Relaxed structures: GaAs0.3125P0.6875/In0.4375Al0.1875Ga0.375As on GaAs(001)

Each layer is strained to the substrate's lattice, and an alloy is one quasirandom cell.

A superlattice of the two layers (Al5As33Ga31In12P15), relaxed in r2SCAN:
96
Lattice="7.9917 0 0 0 7.9917 0 0 0 34.1819" pbc="T T T"
Ga 4.031 0.043 0.612
Ga 7.948 0.056 0.67
Ga 0 3.946 0.728
Ga 3.994 3.959 0.699
As 2.012 0.035 2.004
P 5.972 0.039 1.98
P 2.009 3.964 2.025
P 5.98 3.965 2.017
Ga 5.943 1.99 3.347
Ga 2.002 5.953 3.319
Ga 5.984 6.009 3.263
Ga 2.048 2.041 3.403
P 4.012 1.998 4.729
As 7.975 1.995 4.716
As 4.011 5.999 4.698
As 7.972 6 4.689
Ga 3.999 0.041 6.08
Ga 7.988 0 6.112
Ga 4.049 3.96 6.054
Ga 7.934 4 6.085
P 2.004 0.006 7.404
P 5.986 0.005 7.406
As 2.004 3.994 7.409
P 5.983 3.993 7.415
Ga 5.99 1.998 8.719
Ga 5.983 5.995 8.708
Ga 1.998 1.951 8.761
Ga 2.005 6.044 8.751
P 4.009 1.988 10.048
P 7.975 1.993 10.034
P 4.009 6.005 10.039
P 7.975 6 10.025
Ga 7.935 0.001 11.33
Ga 3.998 4.002 11.333
Ga 7.987 3.996 11.334
Ga 4.049 7.986 11.355
P 1.999 3.998 12.637
P 5.99 4 12.643
As 1.982 7.987 12.68
P 6.006 7.988 12.699
Ga 5.968 2.021 13.973
Ga 2.026 2.059 13.999
Ga 1.98 5.929 14.01
Ga 6.008 5.971 13.984
P 4.002 2.016 15.28
As 7.987 2.078 15.363
As 7.985 5.899 15.436
As 3.999 5.984 15.357
In 0.006 0.025 16.933
In 3.989 0.077 16.883
In 4.002 3.928 16.911
Ga 7.984 3.951 16.896
As 1.889 3.885 18.411
As 6.103 3.893 18.415
As 2.012 0.101 18.547
As 5.978 0.094 18.527
Al 1.959 2.035 19.99
Al 6.027 2.029 19.96
In 1.967 5.948 19.977
In 6.022 5.954 19.974
As 4.011 2.114 21.331
As 7.969 2 21.448
As 3.998 5.893 21.549
As 7.988 5.999 21.642
In 4.021 0.066 22.944
Ga 4.021 3.941 22.943
Ga 7.976 3.95 22.939
Ga 7.97 0.052 22.951
As 2 3.884 24.299
As 1.893 0.107 24.41
As 6.004 3.974 24.39
As 6.101 0.005 24.502
Al 1.963 2.032 25.848
Ga 6.035 2.026 25.859
Ga 6.042 5.949 25.862
In 1.968 5.957 25.851
As 3.992 2 27.168
As 0.008 2.105 27.3
As 4.098 5.999 27.303
As 7.907 5.884 27.433
In 7.972 0.046 28.872
In 4.019 0.055 28.867
In 4.006 3.949 28.859
Ga 7.974 3.943 28.888
As 1.906 3.898 30.379
As 6.08 3.872 30.397
As 2 0.096 30.475
As 5.994 0.107 30.518
Al 1.98 2.022 31.934
In 6.016 5.948 31.932
In 1.971 5.968 31.939
Al 6.008 2.03 31.965
As 0.002 2.019 33.389
As 3.99 2.039 33.351
As 3.998 5.967 33.524
As 7.985 5.98 33.587
